Relaxed surfaces of SrNa5GeSb5P12O48 (P2/m)

Miller indices refer to the conventional cell with roughly a = 8.0 Å, b = 15.6 Å, c = 7.3 Å, beta = 92.2°. A slab's termination, or an adsorbate's site, needn't be the most stable one. Unless it was free, the lattice is the bulk crystal's, which may come from another functional.

A (30-1) slab (5 Ge, 25 Na, 240 O, 60 P, 25 Sb and 5 Sr atoms), relaxed in r2SCAN with the first 165 atoms held:
360
Lattice="15.582 0 0 0 23.1697 0 0 0 29.5243" pbc="T T F"
P 7.791 18.547 11.932
O 5.186 20.642 12.04
O 10.396 20.642 12.04
O 3.832 14.11 12.182
O 6.53 14.095 12.19
O 9.052 14.095 12.19
O 11.75 14.11 12.182
O 1.251 3.428 12.278
O 3.934 3.384 12.265
O 6.449 3.392 12.27
O 9.133 3.392 12.27
O 11.648 3.384 12.265
O 14.331 3.428 12.278
O 1.299 14.034 12.25
O 14.282 14.034 12.25
O 2.6 20.016 12.421
O 7.791 20.033 12.41
O 12.982 20.016 12.421
P 0 22.037 12.496
P 5.19 22.13 12.509
P 10.392 22.13 12.509
O 7.791 8.132 12.755
O 2.443 8.166 12.834
O 13.139 8.166 12.834
Na 2.465 1.23 12.858
Na 7.791 1.23 12.858
Na 13.117 1.23 12.858
Ge 0 12.815 12.858
Sb 5.171 12.815 12.858
Sb 10.411 12.815 12.858
O 2.443 17.464 12.881
O 13.139 17.464 12.881
O 7.791 17.498 12.96
P 5.19 3.5 13.207
P 10.392 3.5 13.207
P 0 3.593 13.22
O 2.6 5.613 13.294
O 7.791 5.597 13.306
O 12.982 5.613 13.294
O 1.251 22.202 13.438
O 6.449 22.238 13.446
O 9.133 22.238 13.446
O 14.331 22.202 13.438
O 3.832 11.52 13.534
O 6.53 11.535 13.525
O 9.052 11.535 13.525
O 11.75 11.52 13.534
O 1.299 11.596 13.465
O 14.282 11.596 13.465
O 3.934 22.246 13.451
O 11.648 22.246 13.451
O 0 5.034 13.742
O 5.186 4.988 13.675
O 10.396 4.988 13.675
P 2.532 7.072 13.826
P 7.791 7.083 13.784
P 13.05 7.072 13.826
O 0 16.247 14.049
O 5.186 16.27 14.002
O 10.396 16.27 14.002
Sr 0 9.363 14.122
Na 5.231 9.363 14.122
Na 10.351 9.363 14.122
Sb 2.604 20.948 14.122
Sb 7.791 20.948 14.122
Sb 12.978 20.948 14.122
O 0 2.48 14.194
O 5.186 2.457 14.241
O 10.396 2.457 14.241
P 2.532 11.654 14.418
P 13.05 11.654 14.418
P 7.791 11.644 14.46
O 0 13.693 14.502
O 5.186 13.739 14.568
O 10.396 13.739 14.568
O 3.832 7.207 14.709
O 6.53 7.192 14.718
O 9.052 7.192 14.718
O 11.75 7.207 14.709
O 1.299 7.131 14.778
O 14.282 7.131 14.778
O 1.251 19.694 14.806
O 3.934 19.65 14.793
O 6.449 19.658 14.797
O 9.133 19.658 14.797
O 11.648 19.65 14.793
O 14.331 19.694 14.806
O 2.6 13.113 14.949
O 7.791 13.129 14.937
O 12.982 13.113 14.949
P 0 15.134 15.024
P 5.19 15.227 15.036
P 10.392 15.227 15.036
O 7.791 1.228 15.283
O 2.443 1.263 15.362
O 13.139 1.263 15.362
Ge 0 5.912 15.385
Sb 5.171 5.912 15.385
Sb 10.411 5.912 15.385
O 2.443 10.561 15.409
O 13.139 10.561 15.409
Na 2.465 17.497 15.385
Na 7.791 17.497 15.385
Na 13.117 17.497 15.385
O 7.791 10.595 15.488
P 5.19 19.766 15.735
P 10.392 19.766 15.735
P 0 19.859 15.747
O 2.6 21.88 15.822
O 7.791 21.864 15.833
O 12.982 21.88 15.822
O 1.299 4.693 15.993
O 14.282 4.693 15.993
O 1.251 15.299 15.965
O 3.934 15.343 15.978
O 6.449 15.335 15.974
O 9.133 15.335 15.974
O 11.648 15.343 15.978
O 14.331 15.299 15.965
O 3.832 4.617 16.062
O 6.53 4.632 16.053
O 9.052 4.632 16.053
O 11.75 4.617 16.062
O 5.186 21.255 16.203
O 10.396 21.255 16.203
P 7.791 0.179 16.311
O 0 21.3 16.269
P 2.532 0.169 16.353
P 13.05 0.169 16.353
O 5.186 9.366 16.53
O 10.396 9.366 16.53
Sr 0 2.46 16.649
Na 5.231 2.46 16.649
Na 10.351 2.46 16.649
O 0 9.344 16.577
Sb 2.604 14.045 16.649
Sb 7.791 14.045 16.649
Sb 12.978 14.045 16.649
O 0 18.746 16.721
O 5.186 18.723 16.769
O 10.396 18.723 16.769
P 2.532 4.751 16.945
P 13.05 4.751 16.945
P 7.791 4.741 16.987
O 0 6.79 17.029
O 5.186 6.835 17.096
O 10.396 6.835 17.096
O 3.832 0.303 17.237
O 6.53 0.288 17.246
O 9.052 0.288 17.246
O 11.75 0.303 17.237
O 1.299 0.227 17.305
O 14.282 0.227 17.305
O 3.934 12.747 17.32
O 11.648 12.747 17.32
O 1.251 12.791 17.333
O 6.449 12.755 17.325
O 9.133 12.755 17.325
O 14.331 12.791 17.333
O 2.6 6.21 17.476
O 7.791 6.226 17.465
O 12.982 6.21 17.476
P 0 8.231 17.551
P 5.19 8.324 17.564
P 10.392 8.324 17.564
O 8.129 21.603 7.626
O 14.015 2.841 7.811
Sb 10.298 3.459 7.81
Ge 0.1 3.671 7.754
O 2.588 19.444 7.94
O 13.327 22.023 7.93
O 13.07 19.427 7.991
O 2.331 22.083 8.029
O 3.456 2.014 8.284
O 8.959 2.169 8.39
O 11.697 2.185 8.463
O 0.961 2.282 8.624
O 9.144 19.413 8.625
P 2.474 20.725 8.648
O 6.472 1.811 8.717
P 13.084 20.739 8.672
P 8.163 20.677 8.758
O 5.184 5.08 8.889
O 10.375 6.871 8.93
Sb 2.703 11.592 8.981
Sr 15.558 23.021 8.986
Na 4.753 0.355 9.087
P 13.129 2.484 9.051
Sb 12.879 11.513 9.059
O 6.616 20.306 9.122
O 15.512 4.722 9.226
O 15.458 7.31 9.249
P 2.424 2.29 9.311
Na 9.905 0.131 9.364
P 7.713 2.207 9.43
O 14.659 10.675 9.357
O 10.358 4.365 9.531
O 5.1 7.508 9.485
O 9.781 10.109 9.497
O 4.16 10.429 9.519
O 11.666 20.953 9.476
O 3.87 20.922 9.569
O 1.22 20.742 9.677
O 13.645 1.345 9.842
O 2.568 3.767 9.846
O 12.989 3.819 9.838
O 14.237 20.802 9.803
O 7.701 3.727 9.861
O 1.468 10.354 9.934
P 10.378 5.867 9.994
P 5.194 6.09 9.987
P 15.571 6.053 10.008
O 6.628 10.129 10.093
O 8.838 21.239 10.072
O 7.795 13.136 10.159
O 12.157 10.234 10.349
Sb 10.301 19.805 10.282
O 2.302 1.268 10.413
O 13.041 12.908 10.398
Sb 5.182 19.736 10.354
O 8.094 1.281 10.55
Na 8.212 8.565 10.496
O 2.619 12.813 10.486
O 2.379 15.376 10.517
Ge 15.538 19.759 10.531
Na 13.533 8.256 10.631
P 0.059 10.607 10.593
O 13.198 15.449 10.581
Na 3.081 8.284 10.669
P 10.578 10.32 10.74
P 5.293 10.426 10.671
O 7.788 15.605 10.722
O 1.286 6.008 10.885
O 6.448 5.971 10.935
O 9.136 5.972 10.945
O 11.649 5.969 10.921
O 14.289 18.449 10.926
O 1.261 18.463 10.937
O 11.71 18.462 10.945
O 3.966 5.948 10.995
O 14.356 5.966 11.014
O 3.834 18.398 10.961
O 6.483 18.393 11.035
O 5.183 11.927 11.142
O 9.072 18.424 11.05
O 10.435 11.847 11.163
O 0.034 12.024 11.181
P 7.792 14.178 11.221
P 2.532 14.135 11.308
P 13.054 14.167 11.309
O 5.192 23.131 11.434
O 15.566 23.055 11.434
O 10.473 0.036 11.512
O 15.329 9.513 11.544
Sb 2.607 4.681 11.555
Sb 7.774 4.679 11.565
Sb 12.979 4.687 11.584
Sr 15.558 16.267 11.649
O 4.838 9.472 11.744
Na 5.614 16.286 11.83
Na 10.012 16.326 11.808
O 10.343 9.356 11.851
P 2.527 18.546 11.875
P 13 18.547 11.866
O 0.012 20.548 12.113
Na 7.884 10.545 17.739
Na 2.378 10.584 17.706
Na 12.995 10.609 17.697
O 2.454 17.487 17.683
O 7.431 17.429 17.791
O 12.986 17.363 17.756
Ge 0.013 22.127 17.911
Sb 10.43 22.181 17.949
O 7.771 3.65 17.967
O 2.415 3.68 17.958
O 13.156 3.684 17.963
Sb 5.165 22.205 17.952
P 10.391 12.622 18.274
P 15.579 12.672 18.297
P 5.195 12.753 18.267
O 9.108 8.462 18.439
O 12.951 14.908 18.372
O 2.608 15.005 18.351
O 7.863 14.965 18.359
O 1.27 8.426 18.494
O 6.465 8.412 18.519
O 14.322 8.395 18.523
O 3.888 8.483 18.482
O 11.695 8.494 18.461
O 11.799 20.892 18.522
O 14.317 20.927 18.483
O 1.355 20.97 18.459
O 6.577 20.962 18.536
O 3.871 20.894 18.619
O 9.096 20.899 18.64
O 0.007 11.247 18.794
O 10.387 11.196 18.774
P 2.658 16.52 18.805
O 5.339 2.501 18.868
O 5.23 14.171 18.913
P 13.077 16.377 18.91
P 7.885 16.455 18.851
Na 5.676 18.667 18.946
O 10.159 2.429 18.973
Na 10.839 18.447 19.03
Sb 2.611 7.115 19.134
O 0.002 2.268 19.231
Sb 7.886 7.098 19.203
Sb 12.93 7.129 19.153
O 5.19 11.586 19.154
Sr 0.187 18.577 19.208
O 10.386 13.607 19.397
O 0.007 13.681 19.396
O 4.154 16.688 19.37
O 9.216 16.867 19.394
P 13.089 20.796 19.445
O 9.322 5.645 19.452
P 2.539 20.953 19.5
P 7.804 20.997 19.526
O 5.172 0.044 19.634
O 15.559 22.913 19.608
O 10.517 23.14 19.643
O 14.387 16.525 19.67
O 1.227 5.986 19.884
O 11.988 16.586 19.949
O 1.688 16.706 19.937
O 13.158 19.362 19.938
P 5.19 1.574 20.038
O 14.185 5.921 19.96
O 3.96 6.047 20.007
O 6.518 5.979 20.012
O 6.787 16.424 20.012
P 10.536 1.486 20.084
Na 8.242 3.548 20.126
O 7.838 22.463 20.071
P 0.035 1.126 20.175
O 2.402 19.626 20.209
Na 13.561 3.418 20.419
Na 2.258 3.511 20.437
O 11.516 6.596 20.404
Sb 5.176 15.381 20.44
O 2.571 22.143 20.404
O 7.681 19.901 20.492
O 13.058 21.792 20.558
O 11.826 1.86 20.739
O 3.984 1.938 20.848
P 9.973 6.217 20.772
O 6.542 1.679 20.903
P 15.542 5.979 20.931
O 9.002 7.488 20.878
P 5.262 6.328 20.98
O 9.317 1.531 21.141
O 15.568 4.563 21.402
O 5.283 7.765 21.351
O 0.885 1.308 21.498
O 14.86 1.32 21.553
Sb 7.809 0.381 21.691
O 15.526 7.212 21.719
O 10.008 5.304 21.912
O 5.201 5.251 22

A (110) slab (2 Ge, 10 Na, 96 O, 24 P, 10 Sb and 2 Sr atoms), relaxed in r2SCAN with the first 56 atoms held:
144
Lattice="7.3514 0 0 -0.2973 17.5004 0 0 0 30.4028" pbc="T T F"
O 2.94 6.882 12.311
O 2.802 15.634 12.303
O 2.025 2.539 12.381
O 1.786 11.269 12.436
O 4.827 0.128 13.23
O 4.679 8.859 13.247
O 3.638 4.467 13.298
O 3.501 13.252 13.366
O 1.93 0.301 13.568
O 1.78 9.027 13.574
O 6.191 4.673 13.702
O 6.07 13.413 13.682
P 1.752 1.857 13.756
P 1.565 10.565 13.826
Sb 3.23 7.759 14.016
Sb 3.081 16.523 14.009
Na 6.757 16.469 14.036
Na 6.906 7.635 14.079
O 0.385 2.189 14.21
P 4.811 4.915 14.176
P 4.731 13.689 14.221
O 4.642 6.458 14.444
O 0.231 10.841 14.373
O 4.513 15.228 14.461
O 2.94 2.253 14.678
O 2.802 10.995 14.675
O 1.817 6.65 14.82
O 1.65 15.398 14.793
O 4.642 4.23 15.583
O 4.513 12.982 15.609
O 3.52 8.627 15.725
O 3.36 17.385 15.728
O 1.65 13.152 15.942
O 6.229 0.039 16.03
O 1.817 4.422 15.959
P 1.648 5.964 16.227
O 6.075 8.691 16.193
P 1.431 14.692 16.182
Na 6.906 3.245 16.324
Sb 3.23 3.121 16.387
Sb 3.081 11.857 16.394
Na 6.757 11.911 16.367
P 4.894 0.315 16.577
P 4.707 9.023 16.647
O 0.268 6.207 16.701
O 0.092 14.967 16.721
O 4.679 1.853 16.829
O 4.53 10.579 16.835
O 2.661 15.128 17.037
O 2.822 6.413 17.105
O 1.78 2.021 17.156
O 1.633 10.752 17.173
O 4.435 8.341 18.022
O 4.376 17.111 17.967
O 3.52 3.998 18.092
O 3.36 12.746 18.1
O 2.43 16.06 6.859
O 2.988 11.219 7.308
O 3.917 14.045 8.513
Sb 3.202 15.99 8.47
P 3.163 10.525 8.566
O 3.6 0.544 8.744
O 4.058 6.221 8.698
O 4.497 9.562 8.662
O 2.164 9.284 8.887
O 6.488 5.28 9.308
O 6.449 13.921 9.374
Sb 3.597 8.028 9.554
P 5.035 14.276 9.568
O 4.82 15.883 9.681
P 5.178 5.783 9.771
Na -0.002 8.442 9.808
O 3.084 11.492 9.828
P 2.87 1.266 9.892
Na 6.982 16.875 9.926
O 1.411 1.079 9.955
O 3.322 2.743 10.017
O 1.894 15.754 9.956
O 1.933 7.089 10.139
O 5.233 7.225 10.443
O 4.661 4.792 10.863
O 4.569 13.62 10.935
O 3.643 9.204 11.127
O 3.604 0.561 11.18
O 1.981 4.81 11.23
O 6.219 0.842 11.256
O 1.745 13.614 11.252
O 6.266 9.522 11.402
P 1.632 15.179 11.382
P 1.737 6.329 11.494
Sr 7.05 3.578 11.613
Ge 3.391 3.664 11.644
Sb 3.22 12.356 11.601
Na 6.857 12.768 11.657
P 4.915 0.993 11.933
P 4.896 9.657 11.928
O 0.282 15.567 11.852
O 0.38 6.538 12.04
O 4.651 11.174 12.214
O 4.745 2.498 12.261
O 1.715 8.382 18.142
O 1.512 17.206 18.189
O 6.079 4.341 18.363
P 1.564 1.223 18.475
P 1.545 9.886 18.47
O 5.881 12.814 18.551
Na 6.657 15.613 18.745
Ge 3.068 7.216 18.758
Sr 6.761 7.302 18.79
Sb 2.943 16.025 18.802
P 4.723 4.551 18.909
O 0.194 1.357 19.001
P 4.531 13.201 19.02
O 0.24 10.037 19.147
O 4.479 6.07 19.173
O 2.856 10.319 19.223
O 4.418 14.766 19.151
O 2.817 1.676 19.275
O 1.799 6.088 19.54
O 1.593 14.76 19.468
O 1.226 3.655 19.96
O 4.526 3.791 20.264
O 3.138 8.137 20.386
O 5.048 9.801 20.448
O 4.268 12.626 20.447
P 3.59 9.614 20.511
Na 6.532 11.505 20.477
Na 6.461 2.438 20.595
P 1.281 5.097 20.632
O 3.078 16.888 20.575
O 1.342 12.497 20.722
Sb 2.863 2.852 20.849
P 1.128 14.104 20.835
O 7.065 14.46 21.029
O -0.028 5.599 21.095
O 4.296 1.595 21.516
O 1.963 1.318 21.74
O 2.401 4.659 21.705
O 2.859 10.336 21.659
P 3.296 0.355 21.837
Sb 2.96 12.39 21.933
O 2.246 14.335 21.889
O 3.174 17.161 23.095
O 3.732 12.32 23.544

A (131) slab (3 Ge, 15 Na, 144 O, 36 P, 15 Sb and 3 Sr atoms), relaxed in r2SCAN with the first 72 atoms held:
216
Lattice="11.044 0 0 4.2301 22.2687 0 0 0 26.2353" pbc="T T F"
Sb 0.431 1.663 11.427
Sb 8.498 5.391 11.443
Sb 5.522 9.081 11.422
Ge 2.546 12.797 11.427
Sb 10.613 16.514 11.432
Sb 7.637 20.204 11.411
O 1.568 3.251 11.75
O 3.592 14.329 11.746
O 11.75 18.1 11.74
O 8.763 21.8 11.749
O 9.638 6.98 11.761
O 6.653 10.651 11.778
O 5.788 15.248 12.447
O 1.629 0.572 12.495
O 9.693 4.284 12.506
O 6.704 7.986 12.501
O 3.697 11.751 12.452
O 11.795 15.412 12.504
O 8.831 19.119 12.494
O 6.708 0.465 12.601
O 3.749 4.18 12.608
O 8.788 11.596 12.604
O 13.932 19.014 12.597
O 11.741 8.04 12.667
P 4.441 14.88 12.931
P 5.345 0.074 12.983
O 10.337 1.953 13.022
P 2.383 3.793 12.982
O 7.358 5.675 13.039
P 10.393 7.548 13.024
O 4.391 9.404 12.999
P 7.448 11.148 13.042
O 12.543 13.084 12.965
O 9.477 16.789 13.025
P 12.566 18.632 12.976
O 6.511 20.51 13.013
Na 8.068 14.522 13.188
Na 5.953 3.454 13.256
Sr 11.044 10.903 13.282
Na 5.091 18.352 13.309
Na 13.159 22.037 13.282
Na 2.976 7.284 13.377
O 1.567 5.018 13.54
P 3.596 10.658 13.522
P 11.695 14.258 13.54
O 3.686 16.131 13.526
O 11.751 19.854 13.543
O 4.533 1.297 13.551
P 9.522 3.174 13.589
P 6.603 6.926 13.633
O 9.545 8.722 13.599
O 6.653 12.402 13.566
P 8.661 18.013 13.582
P 5.7 21.732 13.581
O 10.347 13.766 13.898
O 8.156 2.792 13.968
O 2.256 10.21 13.961
O 7.295 17.626 13.956
O 4.336 21.341 13.964
O 2.213 2.687 14.07
O 10.293 6.394 14.06
O 5.256 6.558 14.118
O 7.347 10.056 14.112
O 4.34 13.82 14.064
O 12.395 17.522 14.059
O 9.415 21.234 14.069
O 2.281 0.006 14.816
O 10.338 3.706 14.825
O 7.452 7.477 14.819
O 4.391 11.155 14.787
O 12.45 14.826 14.804
O 9.476 18.555 14.815
Sb 5.621 5.648 7.647
Ge 7.878 16.75 7.596
Sb 8.57 1.907 7.673
Sb 2.613 9.397 7.684
Sb 10.678 13.035 7.664
Sb 4.737 20.455 7.662
O 9.722 3.435 7.987
O 6.793 7.159 7.965
O 3.772 10.917 8.002
O 11.86 14.518 8.005
O 8.908 18.229 7.987
O 5.877 21.997 7.976
O 9.738 0.525 8.475
O 6.769 4.253 8.461
O 3.782 7.98 8.453
O 11.819 11.617 8.473
O 8.942 15.359 8.482
O 5.903 19.108 8.471
O 3.849 0.528 8.921
O 0.877 4.224 8.937
O 8.97 7.974 8.948
O 2.972 15.337 8.91
O 5.939 11.775 8.975
O 11.084 19.064 8.982
O 4.437 5.746 9.224
O 6.715 16.877 9.165
P 2.464 0.191 9.272
O 7.392 2.016 9.255
P 10.533 3.904 9.287
P 7.583 7.63 9.279
O 12.528 9.439 9.299
P 4.561 11.383 9.323
O 9.595 13.121 9.297
P 12.645 14.965 9.324
P 9.68 18.712 9.256
O 14.6 20.55 9.257
P 6.563 3.29 9.715
P 3.588 7.006 9.694
P 8.767 14.427 9.699
P 5.825 18.056 9.651
P 13.773 21.821 9.724
O 1.631 1.383 9.841
O 6.728 8.805 9.837
P 11.717 10.725 9.786
O 8.847 19.92 9.84
O 9.702 5.091 9.856
O 3.732 12.545 9.913
Sr 5.153 14.88 9.925
O 11.842 16.184 9.869
O 4.449 17.572 9.927
O 5.161 2.955 9.978
Na 3.007 3.8 10.038
O 2.195 6.634 9.961
O 7.393 13.989 10.026
Na 13.254 18.5 10.025
O 12.374 21.491 10.002
Na 10.2 22.226 10.005
Na 11.101 7.578 10.106
Na 8.149 11.304 10.15
O 7.341 6.426 10.242
O 4.373 10.136 10.236
O 10.345 10.348 10.17
O 6.463 21.269 10.249
O 10.294 2.705 10.259
O 12.478 13.79 10.297
O 9.447 17.547 10.283
O 10.308 0.12 10.942
O 7.322 3.853 10.938
O 4.337 7.557 10.929
O 12.526 11.312 10.945
O 6.47 18.673 10.922
O 9.468 14.962 10.975
Sb 3.42 1.617 15.226
Sb 11.499 5.325 15.222
Ge 8.56 9.093 15.235
Sb 5.513 12.659 15.218
Sb 13.567 16.434 15.212
Sb 10.597 20.123 15.215
O 9.561 10.628 15.325
O 4.759 3.058 15.422
O 1.504 6.943 15.476
O 3.689 17.972 15.462
O 5.815 19.234 15.519
O 11.641 11.844 15.579
O 6.612 14.285 15.583
O 11.514 21.843 15.602
O 6.794 4.412 15.939
O 9.751 8.037 16.138
O 4.603 0.459 16.246
O 5.851 16.456 16.22
O 1.616 4.252 16.306
O 6.621 11.589 16.335
O 3.605 15.244 16.276
O 11.822 19.165 16.317
P 10.364 11.557 16.369
P 4.76 18.701 16.417
P 5.649 3.702 16.591
O 10.143 5.607 16.618
O 7.603 9.341 16.734
O 9.587 12.822 16.667
O 4.255 12.916 16.705
O 12.388 16.733 16.697
O 9.276 20.345 16.681
O 7.379 1.799 16.761
O 2.37 1.941 16.788
P 6.704 15.247 16.811
Na 8.965 3.569 16.904
P 2.011 7.573 16.903
O 1.753 9.021 16.876
O 5.166 9.486 16.934
P 7.711 0.232 16.964
Sr 5.796 6.917 17.039
Na 8.053 18.159 16.954
O 9.137 0.086 17.24
O 3.366 7.017 17.156
P 9.644 6.972 17.242
P 6.427 10.261 17.234
O 8.072 15.629 17.171
O 11.017 2.53 17.271
Na 10.286 14.958 17.332
O 5.434 17.42 17.275
P 8.652 21.624 17.326
P 1.37 3.069 17.372
Na 13.075 11.143 17.397
P 3.556 14.141 17.357
O 10.186 17.516 17.43
P 11.617 17.962 17.407
O 6.22 2.415 17.482
O 4.167 19.525 17.484
O 4.864 4.462 17.586
Na 4.589 21.783 17.624
O 10.661 10.829 17.66
O 8.328 6.773 17.879
O 7.336 21.428 17.927
O 12.111 6.766 17.995
O 13.333 13.811 18.006
O 6.03 14.6 18.114
O 11.127 21.855 18.183
O 10.796 7.365 18.307
O 4.601 14.702 18.47
O 9.694 22.087 18.481
O 1.834 3.462 18.719
O 6.592 10.63 18.663
O 12.292 18.354 18.653

A (100) slab (2 Ge, 10 Na, 96 O, 24 P, 10 Sb and 2 Sr atoms), relaxed in r2SCAN with the first 65 atoms held:
144
Lattice="7.3514 0 0 0 15.582 0 0 0 31.5539" pbc="T T F"
O 6.191 0 12.065
P 4.811 0 12.597
P 4.894 5.19 12.641
P 4.894 10.392 12.641
O 4.642 1.251 13.538
O 4.642 14.331 13.538
O 4.679 3.934 13.565
O 4.673 6.449 13.558
O 4.673 9.133 13.558
O 4.679 11.648 13.565
Na 6.906 2.465 13.749
Sb 3.23 2.604 13.749
Sb 3.23 7.791 13.749
Na 6.906 7.791 13.749
Sb 3.23 12.978 13.749
Na 6.906 13.117 13.749
O 1.78 3.934 13.933
O 1.786 6.449 13.94
O 1.786 9.133 13.94
O 1.78 11.648 13.933
O 1.817 1.251 13.961
O 1.817 14.331 13.961
P 1.648 0 14.901
P 1.565 5.19 14.858
P 1.565 10.392 14.858
O 0.268 0 15.434
O 0.231 5.186 15.47
O 0.231 10.396 15.47
O 3.52 2.6 15.667
O 3.501 7.791 15.672
O 3.52 12.982 15.667
O 2.802 5.186 15.809
O 2.802 10.396 15.809
O 2.822 0 15.887
O 6.07 7.791 16.026
O 6.075 2.443 16.112
O 6.075 13.139 16.112
P 4.731 7.791 16.631
P 4.707 2.532 16.667
P 4.707 13.05 16.667
O 4.53 3.832 17.543
O 4.513 6.53 17.546
O 4.513 9.052 17.546
O 4.53 11.75 17.543
O 4.435 1.299 17.581
O 4.435 14.282 17.581
Ge 3.081 0 17.733
Sr 6.757 0 17.733
Sb 3.081 5.171 17.733
Na 6.757 5.231 17.733
Sb 3.081 10.411 17.733
Na 6.757 10.351 17.733
O 1.728 1.299 17.884
O 1.633 3.832 17.922
O 1.65 6.53 17.919
O 1.65 9.052 17.919
O 1.633 11.75 17.922
O 1.728 14.282 17.884
P 1.455 2.532 18.798
P 1.431 7.791 18.834
P 1.455 13.05 18.798
O 0.087 2.443 19.354
O 0.092 7.791 19.439
O 0.087 13.139 19.354
O 3.34 0 19.578
O 4.11 7.791 7.369
O 3.832 2.602 7.511
O 3.832 12.98 7.511
O 6.323 2.187 8.353
O 6.323 13.395 8.353
P 4.858 2.437 8.54
P 5.03 7.791 8.499
O 6.525 7.791 8.513
P 4.858 13.145 8.54
O 4.826 3.804 9.503
O 4.734 6.499 9.491
O 4.734 9.083 9.491
O 4.826 11.778 9.503
Sr 6.849 0 9.557
O 4.491 1.257 9.593
O 4.491 14.325 9.593
Sb 3.438 5.104 9.812
Sb 3.438 10.478 9.812
O 1.878 1.263 9.94
O 1.913 3.84 9.893
Na 6.988 5.737 9.882
O 1.991 6.505 9.863
O 1.991 9.077 9.863
Na 6.988 9.845 9.882
O 1.913 11.742 9.893
O 1.878 14.319 9.94
Ge 3.266 0 9.973
P 1.706 2.557 10.822
P 1.804 7.791 10.768
P 1.706 13.025 10.822
O 0.444 7.791 11.349
O 0.374 2.57 11.449
O 0.374 13.011 11.449
O 3.549 0 11.732
O 3.641 5.184 11.718
O 3.641 10.398 11.718
O 2.924 2.604 11.806
O 2.976 7.791 11.794
O 2.924 12.978 11.806
O 6.222 5.217 12.019
O 6.222 10.365 12.019
O 3.387 5.179 19.681
O 2.723 7.791 19.704
O 3.387 10.403 19.681
O 2.655 2.606 19.774
O 2.655 12.976 19.774
O 5.94 5.024 19.97
O 5.94 10.558 19.97
O 5.843 0 20.106
P 4.453 0 20.633
P 4.637 5.143 20.632
P 4.637 10.439 20.632
O 4.55 6.472 21.494
O 4.55 9.11 21.494
O 4.293 1.271 21.569
Na 6.641 2.101 21.57
O 4.362 3.925 21.616
Sb 3.066 7.791 21.582
O 4.362 11.657 21.616
Na 6.641 13.481 21.57
O 4.293 14.311 21.569
Sb 2.848 2.644 21.675
Sb 2.848 12.938 21.675
O 1.524 1.271 21.946
O 1.732 6.457 21.895
Na 6.849 7.791 21.948
O 1.732 9.125 21.895
O 1.524 14.311 21.946
O 1.46 3.923 22.044
O 1.46 11.659 22.044
O 7.072 0 22.942
P 1.214 0 22.951
P 1.354 5.287 22.995
P 1.354 10.295 22.995
O 7.241 5.489 23.124
O 7.241 10.093 23.124
O 2.389 5.221 24.026
O 2.389 10.361 24.026
O 2.138 0 24.079
